Relaxed structures: amorphous Sn56Ga30Zn9In5 oxide

A learned potential made each cell by melting and quenching, and DFT then relaxed it at 0 K.

A cell of the glass, with its volume free (Ga10In2O61Sn20Zn3), relaxed in r2SCAN+rVV10:
96
Lattice="10.3888 0 0 0 10.3888 0 0 0 10.3888" pbc="T T T"
Sn 3.44 8.307 0.025
O 6.443 1.996 0.143
O 9.336 5.755 0.107
O 1.59 7.12 0.064
Sn 6.712 8.163 0.273
Sn 0.667 2.435 0.619
Sn 4.791 3.087 0.825
O 4.864 7.259 0.985
O 7.132 9.97 0.988
O 6.529 4.319 1.076
Zn 9.207 9.815 1.053
Sn 7.951 2.729 1.379
O 2.518 9.416 1.506
O 9.544 1.31 1.653
O 0.649 4.237 1.661
Ga 10.271 5.977 1.772
O 3.892 4.614 1.866
O 10.103 7.944 1.999
O 2.13 2.188 2.104
O 7.13 7.3 2.144
In 5.65 5.794 2.487
O 4.734 2.147 2.59
Sn 3.353 0.619 2.683
O 4.878 9.749 2.705
Sn 2.218 4.315 2.835
Ga 6.686 10.138 2.783
O 1.575 6.303 2.855
Sn 1.444 8.337 2.905
O 7.242 1.57 2.998
O 8.593 9.681 3.095
O 9.124 5.886 3.231
O 9.174 3.128 3.34
O 0.706 10.261 3.502
O 6.636 4.272 3.66
Sn 8.383 7.734 3.725
Sn 9.388 1.105 3.757
Ga 5.919 2.599 4.032
O 4.427 6.307 4.133
Zn 4.66 8.256 4.133
O 2.8 8.979 4.214
O 6.627 8.879 4.366
O 3.09 1.254 4.63
Sn 8.435 4.555 4.579
O 2.347 4.113 4.777
Ga 1.653 0.207 5.042
O 5.712 1.057 5.098
O 7.621 6.374 5.217
O 9.938 8.038 5.21
O 0.419 1.752 5.269
O 8.513 0.397 5.538
O 4.814 3.379 5.469
O 10.304 4.855 5.562
Sn 3.824 5.26 5.742
O 7.705 3.101 5.912
Ga 4.187 1.584 6.133
Sn 6.452 9.936 6.149
O 2.416 6.833 6.235
Sn 1.11 3.337 6.337
O 5.217 8.019 6.36
Sn 0.322 6.577 6.527
Ga 9.418 9.282 6.625
O 1.845 9.681 6.582
Ga 8.685 1.75 7.012
Ga 6.236 3.61 7.009
O 5.508 5.362 6.951
Sn 6.922 6.822 7.115
O 7.716 8.676 7.068
Sn 3.425 8.453 7.223
O 4.586 10.331 7.166
O 2.332 1.825 7.342
O 2.746 4.318 7.293
O 9.933 3.08 7.642
O 9.844 0.369 7.662
O 7.118 0.85 7.734
O 8.816 6.175 7.681
O 4.982 2.397 7.78
O 0.214 8.23 7.775
Sn 1.31 0.296 8.316
O 0.627 5.62 8.35
O 7.334 4.004 8.486
Ga 3.325 2.905 8.654
O 3.703 7.091 8.728
Ga 9.157 4.459 8.806
O 2.699 9.43 8.919
Sn 5.61 0.797 9.102
O 6.617 6.861 9.143
In 2.485 5.483 9.317
Sn 10.087 7.251 9.45
O 4.353 4.317 9.612
Zn 6.18 5.083 9.606
O 1.855 3.454 9.719
O 5.237 9.305 9.682
O 3.911 1.602 10.04
O 8.742 8.578 10.012
O 0.784 0.666 10.143
O 9.249 3.148 10.278

A cell of the glass, with its volume free (Ga12In2O64Sn20Zn3), relaxed in r2SCAN+rVV10:
101
Lattice="10.7051 0 0 0 10.7051 0 0 0 10.7051" pbc="T T T"
O 8.795 8.493 0.063
O 4.803 5.054 0.185
O 2.905 3.299 0.254
Ga 7.441 1.203 0.398
Sn 10.328 9.79 0.433
O 1.74 5.761 0.54
Zn 4.819 8.237 0.739
O 0.727 0.746 0.769
O 5.881 2.218 0.885
O 8.943 0.419 1.255
O 10.7 3.643 1.279
O 8.045 5.709 1.423
O 3.24 0.568 1.476
Sn 3.282 5.05 1.58
Zn 1.2 7.375 1.62
Ga 10.216 1.851 1.748
O 3.375 7.22 1.755
O 8.618 2.745 2.302
Ga 9.359 4.585 2.341
O 0.272 9.15 2.277
O 6.474 0.32 2.39
Sn 4.715 1.498 2.478
O 5.637 8.136 2.526
O 8.214 8.335 2.645
O 3.938 3.454 2.697
O 10.543 6.063 2.822
Zn 1.964 10.599 3.047
Sn 7.214 6.607 3.085
O 0.419 1.263 3.344
Ga 7.638 1.627 3.383
O 5.321 5.81 3.376
O 2.568 5.529 3.517
Ga 9.652 9.044 3.56
Sn 6.698 9.407 3.672
O 5.987 2.472 3.8
O 8.071 4.941 3.821
Sn 3.802 7.34 3.775
O 3.652 0.589 3.994
O 2.202 8.589 3.999
O 8.502 10.529 4.135
Ga 0.81 5.42 4.241
Sn 5 4.123 4.342
O 10.468 3.893 4.749
O 7.179 7.685 4.846
O 4.834 8.729 4.929
O 6.204 0.138 5.02
O 8.509 2.208 5.007
Sn 0.028 1.82 5.205
O 10.12 8.415 5.176
O 1.382 0.104 5.665
Sn 8.467 4.175 5.656
O 3.881 6.545 5.725
Sn 4.335 10.531 5.72
O 3.676 3.752 5.789
Sn 1.232 8.711 5.798
O 1.185 6.208 5.904
O 6.361 4.141 5.955
Sn 7.848 0.473 6.127
O 8.903 5.993 6.362
Ga 7.703 7.431 6.63
O 9.734 0.712 6.682
Ga 4.6 7.956 6.824
O 2.973 9.14 6.79
O 3.827 1.373 6.891
O 0.991 2.471 6.856
Sn 2.79 5.343 6.936
O 7.832 9.368 7.024
Ga 2.025 1.004 7.205
Sn 5.173 2.926 7.18
O 6.654 1.539 7.258
O 6.054 6.964 7.413
O 8.945 3.474 7.539
O 5.218 9.735 7.48
O 0.773 8.16 7.745
In 10.423 6.312 7.769
O 4.239 4.579 8.141
O 1.365 5.098 8.34
O 3.551 7.096 8.404
O 8.609 7.47 8.438
In 10.019 1.757 8.474
O 1.886 0.08 8.822
Ga 7.747 3.568 8.944
O 5.98 3.09 9.002
Sn 2.309 8.724 8.969
Sn 8.121 9.358 9.006
Sn 5.311 6.076 9.132
Ga 5.02 10.569 9.118
O 7.192 5.262 9.293
O 9.731 10.488 9.282
O 4.131 1.457 9.544
O 0.923 2.518 9.507
O 9.892 5.503 9.764
O 6.745 10.567 9.887
O 8.542 2.318 10.005
O 3.951 9.326 10.056
Sn 0.82 4.369 10.224
Sn 8.241 6.594 10.345
O 6.262 7.496 10.263
Ga 4.778 3.158 10.396
Sn 2.352 1.326 10.496
O 1.123 8.516 10.58

A cell of the glass, with its volume free (Ga11InO64Sn21Zn4), relaxed in r2SCAN+rVV10:
101
Lattice="10.7758 0 0 0 10.7758 0 0 0 10.7758" pbc="T T T"
Sn 7.51 1.574 0.022
O 1.683 2.18 0.247
O 3.598 0.538 0.405
O 2.246 9.156 0.352
O 6.282 10.65 0.445
Ga 1.714 0.25 0.469
Ga 3.52 2.535 0.521
O 9.001 5.87 0.592
O 3.384 6.51 0.779
Ga 1.959 5.168 0.929
O 0.017 4.061 1.257
Sn 7.59 4.646 1.33
Sn 9.843 7.466 1.406
O 0.908 6.589 1.463
Ga 6.753 8.267 1.51
O 8.445 8.905 1.629
O 7.135 2.633 1.713
O 0.472 0.476 1.814
Sn 2.252 8.037 1.93
Zn 9.498 10.521 1.913
Sn 4.759 0.048 1.956
O 2.634 3.834 2.016
O 4.575 2.113 2.073
Sn 0.85 2.465 2.119
O 6.616 6.471 2.185
O 5.145 8.824 2.248
O 0.31 8.656 2.635
O 3.003 9.759 3.09
O 8.633 0.812 3.196
O 8.147 4.614 3.291
O 2.232 1.626 3.377
O 3.084 6.982 3.431
Ga 7.108 1.954 3.451
O 5.998 0.369 3.59
O 9.073 7.145 3.566
O 10.512 2.788 3.734
Sn 3.744 2.948 3.78
Zn 9.982 4.606 4.078
Sn 7.31 6.317 4.06
O 5.738 3.112 4.224
Sn 4.384 8.229 4.213
O 0.621 5.951 4.36
Sn 10.708 7.886 4.465
O 6.374 8.068 4.666
Sn 2.284 0.079 4.764
Sn 9.702 1.214 4.839
O 3.445 4.527 4.817
O 0.239 10.405 4.76
O 8.002 2.348 5.143
O 4.241 9.857 5.328
O 3.498 1.61 5.433
Sn 2.38 6.035 5.397
O 1.703 8.141 5.436
Sn 6.194 10.355 5.488
O 6.542 5.442 5.681
O 8.197 10.282 5.665
O 4.142 7.043 5.925
O 9.485 4.763 6.042
Sn 6.502 3.323 6.079
O 0.039 2.09 6.273
O 10.008 8.037 6.344
O 5.991 1.204 6.634
O 1.95 10.592 6.798
Ga 0.082 3.889 6.901
Ga 5.753 6.917 6.889
Ga 0.836 9.063 6.938
O 1.615 4.979 7.004
O 6.148 9.048 7.21
Sn 8.387 9 7.198
Sn 4.081 1.461 7.349
O 4.853 3.398 7.312
Ga 8.525 5.499 7.432
O 7.64 7.098 7.351
O 7.403 4.033 7.813
O 10.105 10.078 7.832
In 0.742 1.21 8.036
O 2.513 2.259 8.204
O 1.661 8.129 8.3
O 5.202 5.906 8.443
O 10.647 3.1 8.619
Zn 2.449 4.137 8.638
O 4.167 10.647 8.61
O 9.812 5.719 8.72
O 7.877 9.799 9.008
Sn 5.754 3.945 9.07
Zn 0.494 6.95 9.214
Ga 2.702 9.357 9.244
Sn 5.854 9.629 9.308
O 4.26 8.323 9.374
O 6.079 2.031 9.542
O 1.069 10.605 9.545
Ga 9.787 9.946 9.708
O 1.332 5.204 9.929
O 3.901 3.859 10.027
Sn 10.169 4.318 10.145
Sn 4.892 6.642 10.306
O 10.251 8.283 10.36
O 8.374 3.467 10.501
O 6.437 7.924 10.504
O 9.236 0.605 10.775
O 6.128 5.031 10.769

A cell of the glass, with its volume free (Ga10In2O61Sn20Zn3), relaxed in r2SCAN+rVV10:
96
Lattice="10.4596 0 0 0 10.4596 0 0 0 10.4596" pbc="T T T"
O 6.946 3.516 0.049
O 2.556 6.525 0.005
Sn 3.395 8.363 0.105
O 4.099 10.161 0.194
O 1.217 0.695 0.357
O 9.402 4.343 0.387
O 4.921 2.039 0.467
Zn 0.385 9 0.463
Zn 3.094 1.4 0.643
O 2.337 3.546 0.646
O 7.397 6.354 0.649
Ga 5.714 0.242 1.029
Sn 9.339 6.189 1.177
O 7.138 9.279 1.312
Sn 8.461 2.837 1.423
O 9.464 10.184 1.446
Sn 5.59 3.522 1.625
Ga 6.357 7.55 1.566
O 4.582 5.175 1.666
Sn 2.602 5.269 1.693
O 4.546 7.822 1.714
O 7.006 1.472 2.03
O 1.872 8.755 1.993
O 0.677 5.795 2.118
Sn 0.582 0.809 2.276
O 2.489 1.244 2.603
O 9.532 7.683 2.605
O 10.096 2.568 2.671
O 7.377 4.018 2.695
O 4.907 10.281 2.738
Ga 0.9 7.45 3.112
Sn 8.414 9.303 3.063
Sn 3.624 8.823 3.253
O 4.841 2.838 3.379
O 2.801 6.715 3.395
O 6.962 7.713 3.368
O 2.162 4.129 3.763
O 10.37 10.06 3.766
In 5.949 1.082 3.985
Sn 3.127 2.276 4.226
O 9.311 5.051 4.379
O 7.688 0.071 4.469
Sn 0.262 3.533 4.496
Ga 7.753 3.922 4.536
O 2.309 9.272 4.8
O 1.257 1.8 4.927
O 0.746 7.026 4.909
O 4.659 8.258 4.89
O 4.173 0.74 5.196
Sn 6.389 7.184 5.224
O 9.077 2.703 5.301
Sn 2.412 5.848 5.268
O 6.68 5.171 5.369
Ga 0.856 10.425 5.393
O 6.609 2.546 5.468
O 8.284 7.654 5.805
O 4.288 5.579 5.866
O 3.556 3.031 6.111
O 0.89 4.733 6.104
Sn 9.696 6.202 6.092
Sn 8.173 1.21 6.303
Ga 3.441 8.883 6.287
O 9.812 10.449 6.516
Sn 5.398 3.929 6.557
O 1.987 0.074 6.999
O 2.74 7.274 7.101
O 5.754 7.582 7.054
O 7.304 10.1 7.146
Sn 3.796 1.228 7.168
O 10.302 7.65 7.371
Ga 8.878 8.912 7.485
O 4.446 9.825 7.585
O 8.749 5.222 7.712
O 5.334 2.322 7.864
O 7.978 2.433 7.996
Sn 4.412 6.364 7.996
O 5.989 5.094 8.146
O 3.421 4.673 8.254
Ga 6.088 9.094 8.264
O 0.477 2.406 8.367
Sn 1.022 0.445 8.774
Zn 7.439 6.294 8.837
In 1.084 6.944 8.84
O 7.673 8.206 8.824
O 2.826 1.684 8.906
Sn 9.394 3.638 8.853
O 0.628 4.908 8.937
Sn 2.085 3.589 9.124
O 9.723 9.917 9.063
Ga 6.472 2.184 9.291
O 4.917 7.744 9.394
O 1.801 8.956 9.401
O 6.666 0.331 9.72
Ga 8.433 0.009 10.294
O 9.061 1.822 10.312
O 10.094 7.368 10.297

A cell of the glass, with its volume free (Ga12In2O66Sn21Zn3), relaxed in r2SCAN+rVV10:
104
Lattice="10.8258 0 0 0 10.8258 0 0 0 10.8258" pbc="T T T"
Sn 2.34 5.635 0.282
O 0.725 1.1 0.435
O 8.536 5.508 0.614
O 8.657 8.423 0.612
O 4.805 0.683 0.738
O 5.953 7.611 0.737
O 0.537 6.526 0.784
Ga 6.822 1 0.874
O 3.385 7.328 1.153
Sn 4.669 9.222 1.188
O 5.049 3.596 1.327
O 8.697 0.835 1.356
O 0.311 3.832 1.596
In 1.344 8.301 1.562
Sn 7.574 6.971 1.695
Ga 9.682 4.863 1.929
O 2.756 9.988 1.883
O 6.518 10.077 1.866
Sn 8.804 9.745 2.098
O 2.899 5.1 2.179
Sn 1.114 0.562 2.298
O 2.471 2.137 2.331
O 10.773 9.715 2.328
Sn 4.433 1.833 2.412
O 6.495 1.858 2.614
O 8.442 3.615 2.628
O 6.093 5.818 2.63
Ga 4.233 6.46 2.675
O 9.127 6.299 2.912
Ga 8.819 1.787 3.053
Sn 1.661 3.854 3.095
Sn 6.482 3.891 3.08
O 4.709 8.513 3.178
O 7.736 8.294 3.29
O 10.718 1.766 3.444
O 2.055 7.974 3.534
O 4.472 0.256 3.827
Ga 3.088 9.624 3.848
O 8.342 10.724 3.798
O 4.643 3.302 3.891
Sn 6.347 9.689 3.916
O 1.719 0.045 4.158
O 0.667 5.345 4.171
O 4.021 5.967 4.471
O 8.315 2.117 4.816
Zn 9.053 6.608 4.755
Ga 1.15 7.083 4.778
O 1.814 3.158 4.97
O 6.709 4.287 5.177
Sn 0.822 1.366 5.401
O 10.412 7.884 5.372
O 6.404 0.021 5.559
Ga 4.837 4.13 5.606
O 6.133 8.254 5.605
O 3.319 8.973 5.636
Ga 8.383 0.432 5.713
Zn 4.77 1.073 5.712
Sn 4.473 7.277 5.854
O 10.289 0.069 6.005
O 9.422 5.171 6.018
Sn 0.595 4.526 6.146
Sn 8.341 3.44 6.261
O 10.465 2.797 6.408
O 1.663 6.32 6.431
O 2.487 0.846 6.591
O 4.391 2.674 6.648
O 8.284 9.554 6.582
O 4.607 5.495 6.914
Sn 10.167 9.09 6.95
Ga 6.501 9.432 7.085
O 7.955 1.509 7.231
Sn 3.083 9.759 7.512
O 2.066 4.059 7.578
O 4.986 10.51 7.658
O 3.888 7.76 7.815
O 1.125 9.513 7.83
Sn 2.914 5.825 8.032
Sn 2.858 2.232 8.102
O 7.831 3.758 8.138
O 6.849 8.345 8.537
O 9.699 8.168 8.631
O 0.975 1.86 8.825
O 10.33 5.624 9.049
O 2.914 0.2 9.14
O 9.561 0.043 9.243
Sn 8.312 1.668 9.172
O 4.511 2.284 9.3
O 1.899 6.757 9.416
Sn 8.62 4.882 9.549
Ga 4.911 0.27 9.583
In 5.441 7.281 9.556
Zn 8.27 9.226 9.612
Sn 0.764 10.763 9.561
O 6.611 5.416 9.713
Ga 0.096 7.287 9.748
O 4.079 5.445 9.78
O 6.904 0.181 9.872
O 9.581 3.07 10.049
O 4.547 9.251 10.064
Sn 5.444 3.836 10.216
O 2.089 3.826 10.358
O 7.048 2.616 10.547
Ga 0.553 2.861 10.501
O 0.779 9.001 10.494

A cell of the glass, with its volume free (Ga10In2O62Sn20Zn4), relaxed in r2SCAN+rVV10:
98
Lattice="10.7092 0 0 0 10.7092 0 0 0 10.7092" pbc="T T T"
O 7.661 1.221 0.107
Sn 0.925 9.441 0.072
O 3.592 0.416 0.278
O 8.815 3.542 0.266
O 0.253 5.458 0.339
O 4.85 8.108 0.393
Sn 6.567 7.26 0.875
O 9.74 10.186 0.89
O 5.953 3.363 1.048
O 2.967 5.706 0.987
In 9.569 1.666 1.108
O 8.37 6.324 1.205
O 7.084 9.364 1.346
Sn 3.988 3.931 1.372
O 0.216 7.872 1.387
O 1.432 10.225 1.842
O 2.85 2.249 1.989
Sn 1.226 6.111 2.047
Ga 3.141 0.305 2.269
Ga 6.702 2.824 2.719
O 4.413 9.729 2.691
Sn 6.303 10.59 2.712
O 8.017 1.478 2.769
O 6.413 6.765 2.82
O 10.595 1.909 2.876
Sn 10.44 9.398 2.896
O 5.365 1.585 3.048
O 1.843 4.422 3.076
O 4.601 4.492 3.193
Sn 8.549 6.321 3.236
O 2.581 6.919 3.331
O 7.601 4.317 3.4
O 10.485 6.016 3.444
O 8.843 8.285 3.542
Sn 1.611 2.532 3.713
Zn 4.115 8.095 3.75
O 2.294 0.664 4.015
Ga 9.343 1.602 4.31
Sn 6.123 5.271 4.437
O 0.971 8.825 4.368
O 9.537 10.466 4.367
Sn 3.104 5.311 4.501
O 6.565 9.834 4.467
O 4.695 6.438 5.067
O 7.699 6.391 5.115
O 0.145 2.763 5.172
O 2.906 3.35 5.193
Ga 8.214 9.238 5.208
Zn 0.675 7.16 5.281
O 3.669 8.794 5.53
O 5.842 3.613 5.597
Sn 2.051 10.068 5.578
O 8.228 1.514 5.732
O 2.244 6.149 6.094
O 10.334 5.862 6.19
In 5.305 10.115 6.271
O 3.494 0.528 6.414
O 9.383 8.212 6.527
O 0.506 0.275 6.645
Sn 4.033 2.47 6.629
Sn 10.577 3.979 6.677
O 8.528 4.219 6.675
O 7.07 9.192 6.75
Sn 7.208 2.724 6.811
Sn 8.534 6.28 6.985
O 1.513 8.596 7.044
O 5.705 1.434 7.15
Ga 3.081 7.506 7.164
O 4.359 4.197 7.691
O 6.657 6.391 7.739
Sn 10.48 9.394 7.777
O 2.402 2.469 7.962
Ga 0.875 1.411 8.112
O 10.121 2.595 8.132
O 4.364 8.686 8.055
O 0.956 4.672 8.347
Zn 6.421 8.262 8.269
O 6.802 3.522 8.723
Ga 2.764 4.382 8.653
Ga 5.72 5.081 8.652
O 3.27 6.268 8.689
O 9.082 10.446 8.705
O 9.198 5.628 8.937
O 1.182 10.643 9.198
O 10.656 8.216 9.448
O 6.122 10.007 9.359
Sn 10.352 3.962 9.757
Sn 4.24 9.628 9.883
O 7.832 7.953 9.985
O 3.362 3.513 10.236
O 2.588 8.46 10.289
Sn 7.928 10.048 10.259
Ga 7.149 2.932 10.405
O 5.5 5.773 10.384
Ga 3.666 6.808 10.406
Sn 9.605 6.883 10.454
Zn 2.373 1.863 10.588
O 0.524 2.342 10.599
